Relaxed surfaces of La27CrIr17 (P1)

Miller indices refer to the conventional cell with roughly a = 8.9 Å, b = 8.9 Å, c = 17.4 Å, alpha = 90.0°, beta = 90.0°, gamma = 120.0°. A slab's termination, or an adsorbate's site, needn't be the most stable one. Unless it was free, the lattice is the bulk crystal's, which may come from another functional.

A (010) slab (2 Cr, 34 Ir and 54 La atoms, net moment 2.1 μB), relaxed in r2SCAN with the first 30 atoms held:
90
Lattice="8.9119 0 0 -0.0145 17.3943 0 0 0 29.9594" pbc="T T F"
La 5.753 10.145 13.074
La 3.473 6.975 13.203
Ir 2.84 15.642 13.263
Ir 6.267 13.098 13.42
La 2.429 1.226 13.549
Ir 5.497 1.568 13.561
La 0.079 8.019 13.745
La -0.008 15.011 13.66
Ir 3.586 4.054 13.819
La 6.663 4.405 13.812
La 0.019 11.439 13.75
Ir 2.626 9.855 14.153
La 5.564 16.047 14.199
Ir 6.168 7.347 14.296
La 3.316 12.691 14.308
La 1.33 4.406 15.651
La 7.946 1.177 15.799
Ir 7.373 9.853 15.809
Ir 1.936 7.294 15.961
La 4.567 2.249 16.314
La 4.54 5.682 16.322
La 4.548 9.128 16.334
La 6.643 12.744 16.27
Cr 0.928 13.338 16.335
La 2.295 16.195 16.39
Ir 8.155 15.443 16.476
Ir 7.164 4 16.686
Ir 1.74 1.584 16.862
La 1.139 10.001 16.908
La 7.747 6.921 16.981
La 5.293 4.403 7.779
La 3.563 0.933 8.113
Cr 5.586 13.228 8.104
La 8.776 5.811 8.298
Ir 6.154 7.244 8.374
La 0.106 2.254 8.52
La 2.318 12.781 8.457
La 8.815 9.356 8.618
Ir 2.643 10.03 8.579
La 6.699 16.247 8.597
Ir 2.71 4.071 8.834
La 5.406 9.965 8.83
Ir 4.015 15.322 8.861
Ir 6.085 1.641 9.086
La 3.219 7.007 9.168
Ir 7.366 4.069 10.004
La 1.414 16.011 10.497
Ir 1.901 1.524 10.596
Ir 0.878 7.356 10.715
La 7.922 12.723 10.661
La 6.83 6.975 11.015
La 4.515 3.35 11.074
Ir 7.931 9.848 11.226
La 4.574 13.83 11.174
La 4.62 17.276 11.189
La 2.171 10.279 11.287
La 1.112 4.479 11.402
Ir 7.257 15.671 11.371
Ir 1.704 13.232 11.532
La 7.781 1.173 11.713
Ir 2.957 3.939 18.42
La 5.81 16.026 18.368
Ir 6.372 1.48 18.592
La 0.1 3.349 18.814
La 2.483 6.844 18.83
La 0.068 17.221 18.831
Ir 5.601 7.309 18.882
La 3.477 12.728 18.878
La 6.645 10.187 19.101
La 0.004 13.766 19.247
Ir 3.691 9.812 19.449
La 5.654 4.435 19.484
Ir 2.879 15.629 19.456
La 3.324 1.152 19.596
Ir 6.162 13.058 20.264
La 1.28 10.119 20.946
Ir 7.514 15.586 21.031
Ir 0.88 1.6 21.113
La 8.101 6.981 21.198
Ir 8.039 4.148 21.313
Ir 1.847 13.051 21.38
La 7.089 1.228 21.468
Ir 1.944 7.179 21.509
La 4.678 7.865 21.463
La 4.73 15.055 21.61
Ir 7.279 10.007 21.733
La 1.856 4.365 21.777
La 4.691 11.361 21.938
La 1.18 16.21 21.96
La 8.227 12.757 22.495

A (010) slab (2 Cr, 34 Ir and 54 La atoms, net moment 1.3 μB), relaxed in r2SCAN with the first 30 atoms held:
90
Lattice="8.9119 0 0 -0.0145 17.3943 0 0 0 29.9731" pbc="T T F"
La 1.33 4.406 12.992
La 7.946 1.177 13.14
Ir 7.373 9.853 13.15
Ir 1.936 7.294 13.301
La 6.643 12.744 13.61
La 4.567 2.249 13.655
La 4.54 5.682 13.662
La 4.548 9.128 13.675
Cr 0.928 13.338 13.676
La 2.295 16.195 13.731
Ir 8.155 15.443 13.817
Ir 7.164 4 14.027
Ir 1.74 1.584 14.202
La 1.139 10.001 14.249
La 7.747 6.921 14.322
Ir 2.948 3.994 15.717
La 5.8 15.968 15.651
Ir 6.471 1.46 15.828
La 3.424 12.697 15.909
La 0.13 3.297 16.247
La 2.451 6.889 16.202
Ir 5.517 7.297 16.154
La 0.119 17.231 16.219
La 6.691 10.147 16.407
Ir 3.628 9.729 16.464
La 8.894 13.826 16.494
Ir 2.685 15.591 16.635
La 5.65 4.362 16.76
La 3.332 1.131 16.914
Ir 6.105 13.092 16.885
La 0.943 16.036 7.736
La 7.961 12.633 8.072
Ir 1.829 1.433 8.217
La 7.269 6.995 8.181
La 4.424 17.36 8.162
La 4.404 13.757 8.413
La 4.436 3.511 8.505
Ir 7.155 4.188 8.495
La 2.017 10.128 8.516
Ir 1.072 7.199 8.646
La 1.008 4.38 8.774
Ir 7.171 15.706 8.753
Ir 8.239 9.747 8.865
La 7.774 1.261 9.082
Ir 1.564 13.192 9.082
Ir 2.906 15.628 9.948
La 5.777 10.15 10.358
La 3.47 6.906 10.488
Ir 5.372 1.53 10.56
Ir 6.164 13.07 10.58
La 2.43 1.21 10.844
La 8.873 14.991 10.967
Ir 3.502 4.052 11.096
La 0.055 11.433 11.14
La 6.624 4.495 11.181
La 0.102 7.96 11.169
La 5.511 16.012 11.269
Ir 2.744 9.824 11.369
La 3.315 12.634 11.539
Ir 6.17 7.432 11.641
La 1.327 10.147 18.227
La 7.93 6.938 18.497
Ir 7.386 15.512 18.557
La 6.977 1.06 18.679
Ir 1.802 13.062 18.686
Ir 1.21 1.458 18.825
La 4.552 14.962 18.829
La 4.515 7.926 18.894
La 4.517 11.391 18.897
La 2.134 4.354 19.019
Ir 8.069 4.051 19.224
Ir 7.189 9.809 19.418
La 1.205 16.02 19.453
La 7.74 12.672 19.593
Ir 1.63 7.313 19.849
La 5.656 4.307 20.758
Ir 2.973 9.767 20.839
Ir 6.259 7.169 21.145
La 3.644 1.066 21.209
Ir 6.374 1.511 21.369
La 0.217 2.188 21.365
La 2.276 12.67 21.378
Ir 3.833 15.545 21.376
La 0.205 9.21 21.475
La 6.567 16.219 21.648
Ir 2.694 4.037 21.664
La 8.863 5.68 21.67
Cr 5.289 13.339 21.742
La 5.531 9.859 21.944
La 3.409 6.738 22.13

A (001) slab (2 Cr, 34 Ir and 54 La atoms), relaxed in r2SCAN with the first 38 atoms held:
90
Lattice="8.9119 0 0 0.1015 15.663 0 0 0 31.7758" pbc="T T F"
La 2.364 0.014 12.319
La 7.892 2.186 12.29
La 3.254 5.965 12.306
La 6.871 7.845 12.319
La 3.487 10.018 12.29
La 7.761 13.797 12.306
La 0.048 5.318 13.551
La 4.555 13.149 13.551
La 5.563 0.597 14.841
La 5.75 4.66 14.834
La 1.158 8.428 14.841
La 1.344 12.491 14.834
La 2.171 2.821 14.853
La 6.678 10.653 14.853
Ir 8.006 2.831 15.204
Ir 2.672 5.699 15.229
Ir 7.368 7.389 15.219
Ir 3.601 10.663 15.204
Ir 7.178 13.53 15.229
Ir 2.963 15.221 15.219
La 0.043 0.094 15.911
La 4.55 7.926 15.911
La 0.075 5.344 16.984
La 4.582 13.176 16.984
Ir 6.16 5.898 17.644
Ir 1.754 13.73 17.644
Ir 1.004 2.598 17.693
Ir 5.511 10.43 17.693
Ir 1.979 7.526 17.752
Ir 6.486 15.357 17.752
La 6.849 2.59 18.035
La 2.444 10.421 18.035
La 3.245 0.783 18.07
La 3.453 4.84 18.061
La 7.752 8.614 18.07
La 7.96 12.672 18.061
La 0.046 0.101 19.371
La 4.553 7.932 19.371
La 4.549 2.795 7.77
La 0.144 10.626 7.77
La 6.556 0.208 9.306
La 1.329 2.064 9.286
La 5.577 5.869 9.345
La 2.151 8.04 9.306
La 5.836 9.896 9.286
La 1.172 13.701 9.345
Ir 3.593 0.461 9.387
Ir 6.875 3.078 9.377
Ir 3.018 4.666 9.386
Ir 8.1 8.292 9.387
Ir 2.47 10.91 9.377
Ir 7.524 12.497 9.386
La 0.06 5.285 9.993
La 4.566 13.116 9.993
La 4.494 2.74 11.213
La 0.089 10.571 11.213
Ir 1.623 3.304 11.857
Ir 6.45 4.966 11.889
Ir 1.017 7.74 11.884
Ir 6.129 11.135 11.857
Ir 2.045 12.798 11.889
Ir 5.523 15.571 11.884
La 6.727 5.441 20.503
La 2.322 13.273 20.503
La 1.119 3.255 20.581
La 1.296 7.405 20.624
La 5.626 11.086 20.581
La 5.803 15.236 20.624
Ir 2.721 0.517 21.044
Ir 7.29 2.367 21.036
Ir 7.228 8.349 21.044
Ir 2.885 10.198 21.036
Ir 3.74 5.531 21.277
Ir 8.247 13.362 21.277
La 4.486 2.8 21.815
La 0.081 10.632 21.815
La 0.088 0.188 22.693
La 4.594 8.02 22.693
Ir 6.13 0.476 23.289
Ir 1.697 2.552 23.307
Ir 1.725 8.307 23.289
Ir 6.204 10.383 23.307
Cr 5.605 5.32 23.579
Cr 1.2 13.151 23.579
La 7.78 3.07 23.8
La 2.251 5.275 23.794
La 3.375 10.902 23.8
La 6.758 13.106 23.794
La 3.531 0.122 23.899
La 8.038 7.954 23.899
